Relaxed structures from a DFT study of an N vacancy near the interface of SiO2 on Si3N4

They can include metastable forms and reference structures, such as a clean host or a free molecule. Learned potentials proposed many of the starting structures, and made any amorphous part.

A periodic cell (H11N80O75Si97, charge -1, net moment 2 μB), relaxed in r2SCAN:
263
Lattice="11.3 0 0 0 11.3 0 0.0291 0.0511 25.4063" pbc="T T T"
O 6.299 10.137 0.147
Si 6.873 8.618 0.249
N 1.787 6.459 0.35
Si 3.214 9.721 0.317
O 10.515 10.585 0.307
O 8.997 5.908 0.378
N 10.715 7.859 0.434
Si 9.627 2.252 0.686
O 5.003 5.915 0.783
N 4.188 8.354 0.812
O 11.088 2.936 0.913
N 1.676 9.254 0.885
Si 1.161 2.009 1.04
Si 6.135 4.794 1.089
N 3.776 11.137 1.097
N 8.309 3.1 1.311
Si 3.482 3.828 1.326
Si 5.51 10.904 1.297
Si 10.003 6.618 1.434
N 6.272 1.031 1.626
O 2.561 2.534 1.661
N 5.092 3.507 1.724
N 9.262 0.859 1.81
N 6.632 7.955 1.831
Si 10.626 11.123 1.875
N 11.195 5.497 2.014
Si 1.518 6.118 1.974
Si 7.78 1.593 2.088
N 0.69 0.872 2.196
N 2.72 4.958 2.341
N 7.111 5.279 2.441
Si 5.031 8.397 2.376
Si 1.3 9.175 2.585
Si 5.518 2.15 2.732
Si 8.038 3.892 2.829
N 10.981 9.768 2.845
N 5.201 10.037 2.808
N 9.148 7.111 2.924
Si 3.752 11.004 2.896
Si 7.392 6.921 2.974
H 10.258 9.072 2.995
N 1.462 7.525 3.089
N 7.072 2.542 3.421
H 3.61 6.856 3.432
Si 10.972 4.611 3.478
N 2.383 10.161 3.521
N 4.304 1.253 3.631
N 0.88 3.419 3.732
N 4.396 7.443 3.665
Si 0.72 1.688 3.818
N 9.487 3.842 3.768
Si 2.385 4.231 3.857
H 9.758 1.916 4.098
N 10.48 1.287 4.418
Si 9.647 6.725 4.58
N 6.799 7.368 4.593
N 2.41 5.65 4.748
N 11.144 5.978 4.662
Si 1.324 6.893 4.746
N 1.955 1.116 4.897
N 3.424 3.496 4.999
Si 3.519 1.833 5.112
N 8.421 5.553 5.131
Si 1.864 10.692 5.105
H 7.426 2.457 5.213
Si 5.207 7.161 5.154
Si 9.025 4.026 5.503
Si 10.246 0.279 5.718
N 0.301 10.375 5.658
Si 7.77 6.851 5.948
N 9.254 7.768 5.9
N 8.084 2.686 5.966
Si 3.28 4.948 5.991
N 4.843 5.625 6.035
N 8.873 10.615 5.981
N 1.8 7.662 6.241
N 3.014 10.109 6.268
H 10.783 5.051 6.503
N 4.984 8.239 6.524
H 5.473 10.605 6.467
Si 7.255 10.827 6.642
N 4.158 1.488 6.688
N 10.122 4.323 6.744
Si 3.293 8.475 6.817
Si 9.183 9.155 6.888
Si 4.153 11.11 7.056
N 10.597 0.768 7.292
N 2.217 5.097 7.383
Si 5.786 5.223 7.445
N 6.963 6.542 7.403
Si 0.276 10.616 7.367
N 7.494 9.24 7.462
Si 7.486 2.422 7.557
N 6.062 3.497 7.63
N 6.835 0.802 7.849
Si 1.784 6.73 7.77
Si 6.247 8.116 7.812
N 10.621 9.313 7.987
Si 4.679 2.516 8.103
N 1.519 0.195 8.17
Si 10.183 3.763 8.331
N 3.139 7.621 8.336
N 0.502 3.069 8.354
Si 0.313 1.405 8.483
N 8.878 2.66 8.551
Si 1.899 3.972 8.652
N 4.167 10.83 8.749
N 3.252 3.042 8.883
N 4.892 5.491 8.861
N 0.513 6.92 8.934
Si 5.737 0.326 9.209
Si 0.166 8.588 9.294
Si 4.295 6.972 9.45
N 5.612 8.111 9.449
Si 2.518 10.968 9.452
H 5.272 4.938 9.623
N 5.11 1.808 9.696
N 10.145 4.848 9.666
Si 9.129 1.641 9.947
N 1.645 9.514 9.851
N 10.895 1.119 10.025
N 1.683 4.809 10.163
Si 0.203 5.71 10.225
N 6.575 10.584 10.189
Si 8.349 10.796 10.348
Si 3.563 2.249 10.422
H 9.551 4.449 10.399
N 2.354 0.985 10.674
Si 5.914 9.144 10.809
N 10.871 8.657 10.893
N 3.854 6.476 11.038
H 8.762 7.005 11.105
N 8.598 2.435 11.287
Si 2.911 5 11.343
Si 0.552 0.838 11.409
Si 1.145 9.19 11.46
N 3.676 3.464 11.703
Si 9.95 7.521 11.787
N 11.16 6.243 11.866
O 7.097 8.823 11.925
N 4.504 9.172 11.883
N 8.692 10.99 12.105
Si 3.769 7.649 12.299
N 0.923 10.641 12.291
N 2.037 8.005 12.392
Si 9.026 1.399 12.491
N 10.832 1.587 12.654
O 2.226 5.396 12.777
O 5.611 4.787 12.899
Si 1.158 6.605 12.939
Si 7.48 10.113 12.908
N 6.068 11.143 13
Si 4.541 3.582 13.243
N 9.641 8.219 13.318
Si 4.635 10.26 13.278
H 10.194 9.059 13.462
O 3.27 11.116 13.49
O 5.418 2.307 13.625
N 4.649 7.066 13.745
O 8.055 1.601 13.825
Si 1.712 10.739 13.793
Si 6.028 6.004 13.881
O 7.449 6.844 13.879
Si 6.496 1.19 13.98
Si 0.176 1.885 14.153
O 1.252 3.086 14.2
O 0.867 6.87 14.529
Si 8.407 8.049 14.485
O 3.632 3.813 14.627
N 7.612 9.573 14.584
O 0.982 0.564 14.669
O 1.552 9.42 14.687
N 4.876 9.558 14.87
O 10.33 2.227 15.226
Si 4.535 7.939 15.231
O 6.245 5.187 15.283
Si 2.287 3.331 15.423
O 6.307 0.571 15.49
Si 1.557 8.018 15.462
Si 6.302 10.231 15.594
O 3.078 7.641 15.857
O 9.077 7.831 15.951
O 2.475 1.919 16.267
O 5.657 7.417 16.316
O 1.54 4.394 16.464
Si 6.361 5.987 16.677
Si 10.278 2.031 16.811
O 10.513 5.835 16.797
O 0.835 8.245 16.888
O 8.787 1.565 17.159
Si 9.307 6.834 17.198
O 6.2 9.965 17.215
O 0.12 1.008 17.3
O 7.846 6.114 17.324
Si 1.726 0.922 17.362
Si 0.215 4.709 17.389
O 1.992 10.593 17.47
O 10.583 3.41 17.571
O 5.502 5.133 17.711
Si 1.236 9.276 18.086
O 4.717 2.8 18.358
Si 8.004 1.797 18.539
O 7.308 3.261 18.596
O 9.68 7.541 18.631
Si 5.871 10.771 18.586
O 4.416 0.168 18.74
O 6.87 0.705 18.704
O 2.296 1.572 18.741
Si 5.83 3.925 18.713
O 11.113 9.735 18.727
O 0.594 5.161 18.888
Si 3.865 1.648 19.116
O 2.102 8.426 19.199
Si 10 8.867 19.525
O 9.078 1.501 19.708
O 8.585 9.602 19.773
O 6.056 9.838 19.912
O 5.75 4.643 20.156
O 3.846 6.583 20.198
Si 0.748 4.992 20.484
Si 2.514 7.488 20.475
O 3.959 2.127 20.66
O 1.852 3.824 20.69
Si 7.383 9.851 20.846
O 1.33 6.453 20.94
O 10.625 8.75 21.036
Si 4.847 5.626 21.066
Si 8.977 0.997 21.24
O 10.667 4.555 21.281
Si 3.144 3.253 21.482
O 7.669 11.335 21.491
O 10.242 0.066 21.622
O 2.892 8.463 21.727
O 3.997 4.555 21.949
O 8.962 2.419 22.029
O 5.801 6.541 21.973
O 7.282 8.717 22.005
Si 10.842 9.954 22.133
O 1.119 10.262 22.378
Si 10.05 3.559 22.45
O 2.663 2.465 22.785
Si 6.818 7.409 22.873
O 11.287 2.677 22.98
Si 2.189 9.202 22.971
O 8.098 6.49 23.281
O 10.128 9.44 23.488
Si 1.411 2.933 23.662
O 9.346 4.339 23.692
O 1.452 4.615 23.735
O 1.276 8.137 23.796
O 3.672 6.543 24.003
O 3.219 9.825 24.07
Si 8.338 5.366 24.442
N 6.113 7.785 24.39
Si 2.535 5.5 24.578
H 9.51 1.833 24.717
O 1.516 1.872 24.885
O 6.928 4.758 25.019
Si 4.706 7.161 25.13
Si 9.964 9.261 25.084
O 3.353 4.234 25.182
O 8.442 8.889 25.349
Si 1.071 7.98 25.39

A periodic cell (H11N80O75Si97, charge -1, net moment 2 μB), relaxed in r2SCAN:
263
Lattice="11.3 0 0 0 11.3 0 0.0291 0.0511 25.4063" pbc="T T T"
O 6.308 10.112 0.129
Si 6.885 8.595 0.237
N 1.791 6.443 0.343
Si 3.226 9.695 0.313
O 10.531 10.567 0.314
O 9.009 5.896 0.375
N 10.723 7.845 0.43
Si 9.647 2.231 0.689
O 5.015 5.892 0.775
N 4.201 8.327 0.797
O 11.105 2.923 0.909
N 1.69 9.228 0.891
Si 1.177 1.996 1.042
Si 6.148 4.774 1.09
N 3.792 11.108 1.088
N 8.326 3.079 1.304
Si 3.494 3.823 1.34
Si 5.527 10.88 1.285
Si 10.017 6.604 1.434
N 6.292 1.008 1.61
O 2.573 2.526 1.662
N 5.107 3.486 1.716
N 9.284 0.841 1.817
N 6.651 7.926 1.813
Si 10.65 11.104 1.882
N 11.208 5.486 2.012
Si 1.531 6.107 1.973
Si 7.796 1.57 2.083
N 0.705 0.861 2.198
N 2.739 4.966 2.346
N 7.127 5.263 2.44
Si 5.047 8.363 2.359
Si 1.322 9.138 2.597
Si 5.531 2.123 2.721
Si 8.052 3.873 2.82
N 5.221 10 2.79
N 9.168 7.103 2.922
N 11.004 9.746 2.853
Si 3.773 10.963 2.885
Si 7.413 6.911 2.973
H 10.276 9.054 2.997
N 1.5 7.491 3.103
N 7.087 2.519 3.413
H 3.674 6.773 3.41
Si 10.993 4.608 3.483
N 2.397 10.139 3.523
N 4.336 1.192 3.605
N 4.415 7.415 3.647
N 0.906 3.424 3.734
Si 0.742 1.698 3.811
N 9.498 3.845 3.764
Si 2.427 4.239 3.869
H 9.78 1.936 4.101
N 10.5 1.305 4.422
Si 9.68 6.733 4.584
N 6.824 7.387 4.583
N 11.173 5.973 4.663
N 2.464 5.589 4.845
Si 1.389 6.84 4.768
N 1.973 1.114 4.877
N 3.537 3.459 4.863
Si 3.551 1.813 5.054
N 8.447 5.569 5.14
Si 5.228 7.15 5.14
Si 1.878 10.696 5.097
H 7.442 2.447 5.212
Si 9.031 4.031 5.488
Si 10.263 0.309 5.725
N 0.312 10.407 5.674
Si 7.788 6.872 5.942
N 9.275 7.795 5.895
N 8.101 2.683 5.963
N 4.911 5.632 5.998
N 8.892 10.653 6.007
Si 3.399 4.787 6.085
N 1.805 7.695 6.23
N 3.035 10.125 6.257
H 10.834 5.011 6.457
N 4.998 8.247 6.51
H 5.492 10.62 6.501
N 4.167 1.506 6.649
N 10.149 4.309 6.712
Si 7.274 10.859 6.672
Si 3.308 8.489 6.798
Si 9.191 9.178 6.885
Si 4.158 11.143 7.045
N 10.622 0.806 7.316
N 2.186 5.154 7.415
Si 5.812 5.252 7.422
N 6.994 6.584 7.411
Si 0.29 10.634 7.376
N 7.514 9.274 7.489
Si 7.483 2.458 7.557
N 6.136 3.552 7.66
Si 1.782 6.772 7.759
Si 6.257 8.145 7.796
N 6.867 0.831 7.874
Si 4.573 2.724 7.959
N 10.615 9.357 8.008
N 1.568 0.208 8.144
Si 10.2 3.787 8.304
N 3.134 7.672 8.336
Si 0.425 1.46 8.423
N 0.509 3.121 8.355
N 8.909 2.679 8.546
Si 1.883 4.052 8.669
N 4.17 10.866 8.745
N 3.176 3.064 8.915
N 4.917 5.539 8.85
N 0.522 6.976 8.954
Si 5.688 0.424 9.174
Si 0.159 8.625 9.305
Si 4.289 7.006 9.432
N 5.597 8.17 9.436
Si 2.54 10.985 9.451
N 5.091 1.908 9.635
N 10.155 4.887 9.627
H 5.295 4.984 9.611
Si 9.302 1.428 9.657
N 1.632 9.557 9.865
N 10.993 1.149 9.979
N 1.647 4.841 10.202
Si 0.196 5.762 10.222
H 9.374 4.735 10.251
N 6.489 10.688 10.252
Si 3.571 2.284 10.397
Si 8.071 11.249 10.631
N 2.37 0.993 10.687
Si 5.863 9.187 10.799
N 10.847 8.7 10.906
N 3.842 6.498 11.029
N 8.359 1.723 11.063
H 8.752 7.045 11.09
Si 0.609 0.853 11.381
Si 2.896 5.022 11.352
Si 1.13 9.217 11.465
N 3.655 3.48 11.711
Si 9.936 7.553 11.792
N 11.133 6.27 11.867
O 7.03 8.787 11.905
N 4.459 9.2 11.889
N 8.699 10.813 12.224
Si 3.749 7.661 12.292
N 0.906 10.672 12.296
N 2.015 8.028 12.4
Si 9.039 1.225 12.518
N 10.764 1.623 12.604
O 2.219 5.429 12.792
O 5.607 4.763 12.914
Si 1.135 6.625 12.939
Si 7.425 9.987 12.972
N 6.065 11.099 13.032
Si 4.521 3.563 13.237
N 9.606 8.2 13.34
Si 4.593 10.266 13.295
H 10.154 9.04 13.505
O 3.241 11.142 13.522
O 5.402 2.277 13.612
N 4.646 7.073 13.738
O 8.034 1.635 13.759
Si 1.681 10.757 13.803
Si 6.004 5.989 13.892
O 7.449 6.79 13.891
Si 6.485 1.167 13.978
Si 0.116 1.911 14.128
O 1.214 3.088 14.17
O 0.823 6.89 14.525
Si 8.396 7.988 14.522
O 0.902 0.581 14.635
O 3.608 3.781 14.619
N 7.555 9.486 14.634
O 1.511 9.442 14.701
N 4.828 9.563 14.888
O 10.283 2.244 15.215
Si 4.507 7.933 15.229
O 6.2 5.181 15.303
Si 2.255 3.308 15.404
O 6.338 0.55 15.492
Si 1.524 8.027 15.46
Si 6.263 10.207 15.621
O 3.045 7.631 15.834
O 9.091 7.798 15.973
O 2.438 1.887 16.234
O 5.624 7.415 16.322
O 1.512 4.364 16.45
Si 6.326 5.984 16.694
Si 10.252 2.014 16.804
O 10.486 5.795 16.814
O 0.815 8.234 16.893
O 8.762 1.546 17.151
Si 9.292 6.803 17.227
O 6.159 9.954 17.237
O 0.094 0.979 17.266
O 7.816 6.111 17.333
Si 1.701 0.905 17.352
Si 0.202 4.678 17.399
O 1.973 10.579 17.472
O 10.575 3.376 17.583
O 5.47 5.132 17.729
Si 1.223 9.26 18.095
O 4.698 2.785 18.344
Si 7.983 1.784 18.536
O 7.288 3.25 18.574
Si 5.844 10.763 18.61
O 6.844 0.698 18.704
O 2.274 1.574 18.72
Si 5.81 3.909 18.712
O 9.673 7.511 18.652
O 11.099 9.715 18.733
O 4.387 0.155 18.752
O 0.596 5.135 18.888
Si 3.841 1.642 19.111
O 2.099 8.41 19.197
Si 9.988 8.847 19.537
O 9.06 1.49 19.699
O 8.57 9.582 19.764
O 6.043 9.833 19.932
O 5.74 4.612 20.16
O 3.844 6.562 20.196
Si 0.747 4.976 20.489
Si 2.514 7.471 20.476
O 3.946 2.117 20.651
O 1.854 3.811 20.692
O 1.326 6.44 20.933
Si 7.382 9.835 20.854
O 10.614 8.734 21.043
Si 4.846 5.607 21.069
Si 8.98 0.984 21.236
O 10.667 4.538 21.28
Si 3.142 3.241 21.489
O 7.675 11.32 21.492
O 10.25 0.052 21.598
O 2.895 8.447 21.723
O 8.97 2.403 22.024
O 3.997 4.54 21.954
O 5.813 6.523 21.959
O 7.292 8.694 22.002
Si 10.847 9.945 22.132
O 1.127 10.248 22.361
Si 10.058 3.54 22.456
O 2.668 2.442 22.785
Si 6.83 7.383 22.87
O 11.299 2.655 22.974
Si 2.192 9.189 22.969
O 8.11 6.462 23.271
O 10.138 9.445 23.489
Si 1.419 2.912 23.667
O 9.359 4.318 23.696
O 1.46 4.594 23.729
O 1.276 8.129 23.792
O 3.678 6.518 23.994
O 3.223 9.809 24.064
Si 8.351 5.348 24.445
N 6.123 7.759 24.379
Si 2.54 5.48 24.581
H 9.532 1.806 24.721
O 1.525 1.849 24.885
O 6.942 4.739 25.018
Si 4.716 7.134 25.12
Si 9.974 9.249 25.085
O 3.352 4.217 25.19
O 8.451 8.871 25.326
Si 1.079 7.965 25.388

A periodic cell (H11N80O75Si97, charge -2, net moment 1 μB), relaxed in r2SCAN:
263
Lattice="11.3 0 0 0 11.3 0 0.0291 0.0511 25.4063" pbc="T T T"
O 6.329 10.143 0.129
Si 6.896 8.622 0.24
N 1.815 6.47 0.338
Si 3.243 9.734 0.306
O 10.527 10.594 0.319
O 9.025 5.922 0.372
N 10.742 7.868 0.429
Si 9.656 2.256 0.696
O 5.022 5.921 0.774
N 4.214 8.363 0.796
O 11.118 2.946 0.905
N 1.703 9.268 0.873
Si 1.186 2.014 1.042
Si 6.158 4.805 1.092
N 3.811 11.15 1.075
N 8.338 3.109 1.303
Si 3.511 3.834 1.315
Si 5.544 10.914 1.283
Si 10.033 6.627 1.436
N 6.308 1.041 1.615
O 2.591 2.539 1.642
N 5.12 3.513 1.712
N 9.296 0.874 1.829
N 6.664 7.96 1.816
Si 10.655 11.134 1.891
N 11.228 5.505 2
Si 1.548 6.129 1.965
Si 7.81 1.603 2.1
N 0.719 0.882 2.197
N 2.75 4.966 2.324
N 7.14 5.294 2.432
Si 5.063 8.405 2.365
Si 1.338 9.188 2.581
Si 5.55 2.157 2.726
Si 8.067 3.907 2.821
N 11.019 9.775 2.846
N 5.229 10.043 2.782
N 9.184 7.118 2.919
Si 3.789 11.018 2.884
Si 7.43 6.936 2.974
H 10.296 9.09 3.036
N 1.5 7.536 3.073
N 7.098 2.566 3.411
H 3.664 6.841 3.416
Si 11.005 4.622 3.47
N 2.42 10.178 3.504
N 4.332 1.267 3.609
N 4.441 7.439 3.645
N 0.92 3.435 3.715
Si 0.765 1.706 3.823
N 9.516 3.862 3.753
Si 2.425 4.244 3.848
H 9.797 1.917 4.131
N 10.541 1.314 4.445
N 11.189 5.986 4.643
Si 9.689 6.735 4.588
N 6.848 7.387 4.582
N 2.46 5.667 4.729
Si 1.365 6.903 4.734
N 2.005 1.133 4.883
N 3.467 3.508 4.98
Si 3.569 1.843 5.109
N 8.459 5.573 5.14
Si 5.257 7.166 5.139
Si 1.921 10.709 5.103
H 7.479 2.414 5.224
Si 9.05 4.036 5.49
Si 10.333 0.289 5.741
N 0.376 10.395 5.673
N 9.323 7.778 5.902
N 8.135 2.687 5.962
Si 3.339 4.966 5.971
N 4.907 5.622 6.005
Si 7.822 6.895 5.957
N 9.009 10.607 5.96
N 1.833 7.679 6.22
N 3.064 10.117 6.239
Si 7.263 10.865 6.262
H 10.845 5.032 6.46
N 5.012 8.232 6.496
H 5.463 10.567 6.516
N 4.196 1.497 6.676
N 10.19 4.299 6.696
Si 3.333 8.495 6.79
Si 9.212 9.189 6.886
Si 4.212 11.106 7.044
N 10.685 0.781 7.335
N 2.282 5.131 7.36
Si 5.843 5.239 7.43
N 7.002 6.564 7.4
N 7.52 9.255 7.358
Si 0.335 10.603 7.386
Si 7.532 2.395 7.555
N 6.138 3.524 7.627
Si 1.823 6.756 7.75
N 6.874 0.813 7.836
Si 6.29 8.163 7.771
N 10.664 9.32 8.004
Si 4.77 2.514 8.081
N 1.616 0.158 8.157
N 0.618 3.084 8.272
Si 10.28 3.724 8.274
N 3.168 7.653 8.316
Si 0.488 1.42 8.466
N 8.965 2.643 8.539
Si 1.993 3.996 8.62
N 4.234 10.783 8.726
N 4.927 5.519 8.833
N 3.347 3.077 8.864
N 0.56 6.936 8.927
Si 5.788 0.313 9.126
Si 0.211 8.6 9.303
Si 4.324 6.994 9.42
N 5.632 8.141 9.422
Si 2.615 10.934 9.45
N 10.23 4.816 9.601
H 5.252 4.929 9.59
Si 9.369 1.426 9.707
N 5.185 1.798 9.661
N 1.678 9.509 9.868
N 11.065 1.231 10.033
N 1.723 4.816 10.13
H 9.455 4.65 10.227
Si 0.251 5.714 10.187
N 6.564 10.602 10.232
Si 3.646 2.22 10.379
N 2.542 0.92 10.61
Si 8.135 11.192 10.62
Si 5.879 9.147 10.798
N 10.867 8.679 10.892
N 8.318 1.671 11.043
N 3.866 6.486 11.012
H 8.779 7.01 11.046
Si 2.935 4.995 11.317
Si 0.712 1.07 11.508
Si 1.128 9.26 11.468
N 3.691 3.458 11.674
N 11.163 6.237 11.824
Si 9.959 7.521 11.758
O 7.003 8.731 11.94
N 4.451 9.181 11.873
Si 3.74 7.648 12.275
N 0.898 10.716 12.281
N 8.654 10.791 12.259
N 2.018 8.028 12.4
Si 8.937 1.216 12.551
N 10.57 1.636 12.695
O 2.235 5.413 12.746
O 5.598 4.711 12.945
Si 1.15 6.611 12.908
Si 7.379 9.967 12.974
N 6.016 11.072 13.032
Si 4.473 3.536 13.241
N 9.603 8.158 13.313
Si 4.547 10.242 13.287
H 10.104 9.034 13.443
O 3.212 11.12 13.558
O 5.281 2.221 13.659
N 4.636 7.042 13.73
O 7.91 1.653 13.765
Si 1.627 10.79 13.796
Si 5.989 5.956 13.898
O 7.441 6.744 13.897
Si 6.395 1.136 13.993
Si 0.036 1.933 14.13
O 1.121 3.135 14.212
O 0.811 6.867 14.495
Si 8.388 7.958 14.494
O 3.544 3.795 14.61
N 7.527 9.447 14.634
O 0.856 0.61 14.651
O 1.437 9.457 14.692
N 4.8 9.53 14.883
Si 4.474 7.906 15.212
O 10.258 2.283 15.286
O 6.174 5.168 15.324
Si 2.196 3.317 15.403
Si 1.485 8.031 15.421
O 6.283 0.506 15.507
Si 6.233 10.164 15.617
O 3.004 7.627 15.803
O 9.084 7.771 15.952
O 2.407 1.899 16.241
O 5.572 7.4 16.334
O 1.494 4.37 16.491
Si 6.293 5.985 16.704
O 10.44 5.762 16.836
Si 10.246 2.015 16.852
O 0.795 8.219 16.876
O 8.754 1.538 17.187
Si 9.264 6.798 17.222
O 6.143 9.926 17.246
Si 1.683 0.898 17.343
O 0.075 0.96 17.306
Si 0.181 4.671 17.428
O 7.779 6.129 17.352
O 1.967 10.57 17.458
O 10.584 3.356 17.676
O 5.447 5.131 17.75
Si 1.214 9.247 18.068
O 4.688 2.776 18.351
Si 7.964 1.779 18.556
O 7.27 3.245 18.594
O 9.649 7.521 18.646
Si 5.833 10.748 18.608
O 6.83 0.685 18.72
O 2.264 1.553 18.72
Si 5.793 3.905 18.721
O 11.099 9.708 18.726
O 4.378 0.143 18.763
O 0.579 5.18 18.905
Si 3.827 1.63 19.109
O 2.09 8.402 19.183
Si 9.982 8.852 19.527
O 9.036 1.5 19.728
O 8.572 9.602 19.767
O 6.038 9.828 19.94
O 5.729 4.606 20.173
O 3.846 6.573 20.2
Si 0.74 4.996 20.498
Si 2.513 7.482 20.471
O 3.929 2.119 20.649
O 1.84 3.821 20.691
Si 7.38 9.841 20.854
O 1.334 6.451 20.957
O 10.607 8.744 21.039
Si 4.842 5.614 21.074
Si 8.97 0.99 21.257
O 10.661 4.554 21.293
Si 3.131 3.25 21.482
O 7.668 11.32 21.513
O 10.245 0.062 21.611
O 2.901 8.469 21.71
O 8.967 2.408 22.05
O 3.982 4.551 21.955
O 5.813 6.525 21.967
O 7.298 8.696 21.998
Si 10.85 9.953 22.129
O 1.13 10.26 22.351
Si 10.056 3.551 22.465
O 2.664 2.457 22.784
Si 6.833 7.392 22.872
O 11.301 2.672 22.979
Si 2.204 9.209 22.96
O 8.115 6.474 23.27
O 10.155 9.456 23.493
Si 1.421 2.931 23.671
O 9.363 4.332 23.706
O 1.464 4.613 23.737
O 1.294 8.146 23.787
O 3.692 6.544 23.99
O 3.237 9.835 24.052
N 6.132 7.784 24.38
Si 8.36 5.368 24.451
Si 2.555 5.503 24.573
H 9.543 1.822 24.73
O 1.529 1.863 24.883
O 6.947 4.766 25.018
Si 4.723 7.165 25.123
Si 9.987 9.27 25.091
O 3.377 4.236 25.167
O 8.464 8.883 25.322
Si 1.097 7.992 25.385
